Relaxed structures: Pm-3m HfIr3(110) on Fm-3m HfC(100)

3 cells of HfIr3(110) on 6 of HfC(100), with [1-11] along [011]; the film is strained by +2.2% and −3.7% in the plane and +0.6% along its normal. The learned potential PET-MAD placed the film on the substrate, for up to three pairs of terminations. DFT then relaxed up to 6 Å on each side of the interface, with the rest of the substrate held and the rest of the film rigid, and the same atoms of each slab alone.

The interface (30 C, 45 Hf and 45 Ir atoms), relaxed in r2SCAN+rVV10:
120
Lattice="6.5507 0 0 0 9.826 0 0 0 38.4" pbc="T T F"
C 1.636 1.635 7.323
C 4.912 1.635 7.323
C 1.636 4.91 7.323
C 4.912 4.91 7.323
C 1.636 8.185 7.323
C 4.912 8.185 7.323
Hf -0.001 0 7.403
Hf 3.275 0 7.403
Hf -0.001 3.275 7.403
Hf 3.275 3.275 7.403
Hf -0.001 6.551 7.403
Hf 3.275 6.551 7.403
C 3.273 3.273 9.607
C 6.549 3.273 9.607
C 3.273 6.548 9.607
C 6.549 6.548 9.607
C 3.273 9.824 9.607
C 6.549 9.824 9.607
Hf 1.638 1.639 9.662
Hf 4.913 1.639 9.662
Hf 1.638 4.914 9.662
Hf 4.913 4.914 9.662
Hf 1.638 8.189 9.662
Hf 4.913 8.189 9.662
Hf 0 0 11.939
Hf 3.275 0 11.939
C 1.638 1.638 11.939
C 4.913 1.638 11.939
Hf 0 3.275 11.939
Hf 3.275 3.275 11.939
C 1.638 4.913 11.939
C 4.913 4.913 11.939
Hf 0 6.551 11.939
Hf 3.275 6.551 11.939
C 1.638 8.188 11.939
C 4.913 8.188 11.939
C 3.267 0.008 14.23
Hf 1.638 1.637 14.22
Hf 4.913 1.637 14.233
C 0.009 3.267 14.23
Hf 4.898 4.906 14.242
C 3.287 6.559 14.25
Hf 4.928 8.194 14.242
C 0.013 0.014 14.274
C 3.263 3.261 14.274
Hf 1.648 4.905 14.262
C 6.539 6.541 14.25
Hf 1.628 8.195 14.262
C 4.913 1.637 16.513
Hf 6.49 3.304 16.476
C 1.668 4.941 16.533
Hf 6.513 6.488 16.491
Hf 3.313 6.612 16.491
C 1.608 8.159 16.532
Hf 3.338 9.796 16.476
Hf 0.041 0.034 16.582
Hf 3.235 3.24 16.582
C 4.913 4.898 16.569
C 4.914 8.202 16.568
C 1.638 1.637 16.794
Ir 2.31 5.3 18.47
Ir 0.969 7.799 18.469
Ir 4.866 4.264 18.598
Ir 4.963 8.832 18.598
Ir 2.613 0.848 18.769
Ir 0.665 2.423 18.768
Hf 4.915 1.635 19.933
Ir 4.915 6.548 19.904
Ir 0.49 0.02 20.047
Ir 2.788 3.25 20.046
Hf 0.458 4.913 20.141
Hf 2.82 8.182 20.141
Ir 4.891 4.053 21.439
Ir 2.728 5.716 21.389
Ir 0.55 7.38 21.389
Ir 4.939 9.042 21.439
Ir 2.745 0.805 21.456
Ir 0.533 2.465 21.456
Ir 4.915 1.635 22.802
Hf 2.722 3.273 22.844
Ir 0.548 4.921 22.838
Hf 4.915 6.548 22.775
Ir 2.73 8.175 22.838
Hf 0.556 9.822 22.844
Ir 2.731 0.816 24.228
Ir 0.548 2.454 24.228
Ir 4.915 4.091 24.228
Ir 2.731 5.729 24.228
Ir 0.548 7.367 24.228
Ir 4.915 9.004 24.228
Hf 4.915 1.635 25.624
Ir 2.731 3.272 25.624
Hf 0.548 4.91 25.624
Ir 4.915 6.548 25.624
Hf 2.731 8.185 25.624
Ir 0.548 9.823 25.624
Ir 2.74 0.814 27.02
Ir 0.539 2.452 27.018
Ir 4.924 4.09 27.02
Ir 2.723 5.727 27.018
Ir 0.556 7.365 27.02
Ir 4.907 9.002 27.018
Hf 2.73 3.274 28.386
Hf 4.913 6.549 28.386
Hf 0.546 9.824 28.386
Ir 4.915 1.633 28.45
Ir 0.548 4.909 28.45
Ir 2.731 8.184 28.45
Ir 2.72 0.804 29.858
Ir 0.558 2.46 29.857
Ir 4.904 4.08 29.858
Ir 2.742 5.736 29.857
Ir 0.537 7.355 29.858
Ir 4.925 9.011 29.857
Hf 4.912 1.635 31.114
Ir 2.73 3.271 31.087
Hf 0.545 4.91 31.114
Ir 4.913 6.546 31.087
Hf 2.729 8.186 31.114
Ir 0.546 9.821 31.087

The strained slab of Pm-3m HfIr3(110) alone (15 Hf and 45 Ir atoms), relaxed in r2SCAN+rVV10:
60
Lattice="6.5507 0 0 0 9.826 0 0 0 25.6" pbc="T T F"
Ir 2.756 0.809 6.639
Ir 0.532 2.451 6.641
Ir 4.939 4.084 6.639
Ir 2.715 5.727 6.641
Ir 0.572 7.36 6.639
Ir 4.899 9.002 6.641
Ir 2.734 3.27 7.838
Ir 4.918 6.545 7.838
Ir 0.55 9.82 7.838
Hf 4.917 1.632 7.91
Hf 0.55 4.907 7.911
Hf 2.734 8.183 7.911
Ir 2.731 0.8 9.295
Ir 0.555 2.462 9.295
Ir 4.914 4.076 9.295
Ir 2.738 5.737 9.295
Ir 0.547 7.351 9.295
Ir 4.922 9.012 9.295
Ir 4.918 1.631 10.686
Hf 2.735 3.269 10.683
Ir 0.551 4.906 10.686
Hf 4.918 6.544 10.683
Ir 2.735 8.181 10.686
Hf 0.551 9.819 10.683
Ir 2.735 0.812 12.078
Ir 0.551 2.45 12.078
Ir 4.918 4.088 12.078
Ir 2.735 5.725 12.078
Ir 0.551 7.363 12.078
Ir 4.918 9.001 12.078
Hf 4.918 1.631 13.474
Ir 2.735 3.269 13.474
Hf 0.551 4.906 13.474
Ir 4.918 6.544 13.474
Hf 2.735 8.182 13.474
Ir 0.551 9.819 13.474
Ir 2.743 0.811 14.87
Ir 0.543 2.448 14.868
Ir 4.927 4.086 14.87
Ir 2.726 5.723 14.868
Ir 0.56 7.361 14.87
Ir 4.91 8.999 14.868
Hf 2.733 3.27 16.236
Hf 4.917 6.545 16.236
Hf 0.549 9.821 16.236
Ir 4.918 1.63 16.3
Ir 0.551 4.905 16.3
Ir 2.735 8.181 16.3
Ir 2.723 0.8 17.708
Ir 0.562 2.457 17.707
Ir 4.907 4.076 17.708
Ir 2.745 5.732 17.707
Ir 0.54 7.351 17.708
Ir 4.929 9.007 17.707
Ir 2.733 3.267 18.937
Ir 4.917 6.542 18.937
Ir 0.55 9.818 18.937
Hf 4.916 1.631 18.964
Hf 0.548 4.907 18.964
Hf 2.732 8.182 18.964

The interface (30 C, 45 Hf and 45 Ir atoms), relaxed in r2SCAN+rVV10:
120
Lattice="6.5507 0 0 0 9.826 0 0 0 38.4" pbc="T T F"
C 1.636 1.635 7.128
C 4.912 1.635 7.128
C 1.636 4.91 7.128
C 4.912 4.91 7.128
C 1.636 8.185 7.128
C 4.912 8.185 7.128
Hf -0.001 0 7.209
Hf 3.275 0 7.209
Hf -0.001 3.275 7.209
Hf 3.275 3.275 7.209
Hf -0.001 6.551 7.209
Hf 3.275 6.551 7.209
C 3.273 3.273 9.413
C 6.549 3.273 9.413
C 3.273 6.548 9.413
C 6.549 6.548 9.413
C 3.273 9.824 9.413
C 6.549 9.824 9.413
Hf 1.638 1.639 9.467
Hf 4.913 1.639 9.467
Hf 1.638 4.914 9.467
Hf 4.913 4.914 9.467
Hf 1.638 8.189 9.467
Hf 4.913 8.189 9.467
Hf 0 0 11.745
Hf 3.275 0 11.745
C 1.638 1.638 11.745
C 4.913 1.638 11.745
Hf 0 3.275 11.745
Hf 3.275 3.275 11.745
C 1.638 4.913 11.745
C 4.913 4.913 11.745
Hf 0 6.551 11.745
Hf 3.275 6.551 11.745
C 1.638 8.188 11.745
C 4.913 8.188 11.745
Hf 1.636 1.643 14.035
Hf 4.903 1.637 14.046
Hf 1.641 4.911 14.048
Hf 1.641 8.186 14.049
Hf 4.915 8.186 14.033
C 3.27 0 14.077
C 0.016 3.281 14.069
C 3.258 3.277 14.063
Hf 4.925 4.91 14.063
C 0.004 6.545 14.089
C 3.294 6.556 14.075
C 6.544 9.822 14.059
C 4.894 1.618 16.236
Hf 3.251 -0.001 16.339
Hf 6.525 -0.001 16.253
Hf 0.024 3.284 16.332
Hf 3.222 3.265 16.317
C 4.93 4.919 16.33
Hf 3.329 6.561 16.283
C 1.639 8.194 16.263
Hf 0.043 6.55 16.36
C 1.596 1.63 16.479
C 1.676 4.922 16.468
C 4.915 8.192 16.494
Ir 4.875 1.831 18.199
Ir 4.844 4.458 18.29
Ir 1.593 8.14 18.263
Hf 1.105 1.504 18.784
Hf 2.262 5.247 18.782
Hf 5.101 8.342 18.786
Ir 3.038 2.722 20.034
Ir 0.467 4.035 20.047
Ir 4.991 5.934 20.249
Ir 2.887 7.492 20.293
Ir 0.712 9.142 20.346
Ir 5.181 0.848 20.377
Ir 0.755 1.798 21.589
Ir 2.84 5.03 21.578
Hf 0.661 6.604 21.623
Ir 5.069 8.309 21.632
Hf 2.918 0.19 21.65
Hf 5.047 3.405 21.707
Ir 2.874 2.6 23.017
Ir 0.699 4.227 23.021
Ir 5.053 5.852 23.03
Ir 2.871 7.516 23.022
Ir 0.708 9.117 23.047
Ir 5.072 0.976 23.072
Ir 2.881 0.132 24.427
Hf 0.698 1.77 24.427
Ir 5.065 3.407 24.427
Hf 2.881 5.045 24.427
Ir 0.698 6.683 24.427
Hf 5.065 8.32 24.427
Ir 5.065 0.951 25.823
Ir 2.881 2.588 25.823
Ir 0.698 4.226 25.823
Ir 5.065 5.864 25.823
Ir 2.881 7.501 25.823
Ir 0.698 9.139 25.823
Hf 2.879 0.133 27.216
Ir 0.698 1.77 27.206
Hf 5.063 3.409 27.216
Ir 2.882 5.045 27.206
Hf 0.696 6.684 27.216
Ir 5.065 8.321 27.206
Ir 5.06 0.936 28.603
Ir 2.885 2.603 28.605
Ir 0.693 4.212 28.603
Ir 5.068 5.879 28.605
Ir 2.877 7.487 28.603
Ir 0.701 9.154 28.605
Hf 0.695 1.774 29.975
Hf 2.878 5.05 29.975
Hf 5.062 8.325 29.975
Ir 2.88 0.136 30.078
Ir 5.064 3.411 30.078
Ir 0.697 6.687 30.078
Ir 5.074 0.956 31.264
Ir 2.877 2.579 31.263
Ir 0.707 4.231 31.264
Ir 5.061 5.854 31.263
Ir 2.891 7.506 31.264
Ir 0.694 9.129 31.263

The strained slab of Pm-3m HfIr3(110) alone (15 Hf and 45 Ir atoms), relaxed in r2SCAN+rVV10:
60
Lattice="6.5507 0 0 0 9.826 0 0 0 25.6" pbc="T T F"
Hf 0.746 1.774 6.638
Hf 2.929 5.049 6.638
Hf 5.113 8.325 6.638
Ir 2.929 0.136 6.681
Ir 5.113 3.411 6.681
Ir 0.746 6.686 6.681
Ir 5.101 0.945 7.878
Ir 2.942 2.601 7.879
Ir 0.734 4.22 7.878
Ir 5.126 5.877 7.879
Ir 2.917 7.496 7.878
Ir 0.758 9.152 7.879
Ir 0.746 1.773 9.295
Ir 2.93 5.048 9.295
Ir 5.114 8.324 9.295
Hf 2.93 0.136 9.372
Hf 5.114 3.411 9.372
Hf 0.747 6.687 9.372
Ir 5.12 0.952 10.741
Ir 2.924 2.594 10.74
Ir 0.752 4.228 10.741
Ir 5.107 5.87 10.74
Ir 2.936 7.503 10.741
Ir 0.74 9.145 10.74
Ir 2.93 0.136 12.127
Hf 0.746 1.774 12.127
Ir 5.114 3.411 12.127
Hf 2.93 5.049 12.127
Ir 0.746 6.687 12.127
Hf 5.114 8.324 12.127
Ir 5.114 0.955 13.524
Ir 2.93 2.592 13.524
Ir 0.746 4.23 13.524
Ir 5.114 5.868 13.524
Ir 2.93 7.505 13.524
Ir 0.746 9.143 13.524
Hf 2.928 0.138 14.916
Ir 0.747 1.774 14.907
Hf 5.111 3.413 14.916
Ir 2.93 5.05 14.907
Hf 0.744 6.688 14.916
Ir 5.114 8.325 14.907
Ir 5.109 0.941 16.304
Ir 2.933 2.607 16.305
Ir 0.742 4.216 16.304
Ir 5.117 5.883 16.305
Ir 2.925 7.491 16.304
Ir 0.75 9.158 16.305
Hf 0.743 1.778 17.676
Hf 2.927 5.054 17.676
Hf 5.11 8.329 17.676
Ir 2.929 0.14 17.778
Ir 5.113 3.416 17.778
Ir 0.745 6.691 17.778
Ir 5.123 0.96 18.965
Ir 2.926 2.583 18.963
Ir 0.756 4.235 18.965
Ir 5.109 5.858 18.963
Ir 2.939 7.511 18.965
Ir 0.742 9.133 18.963
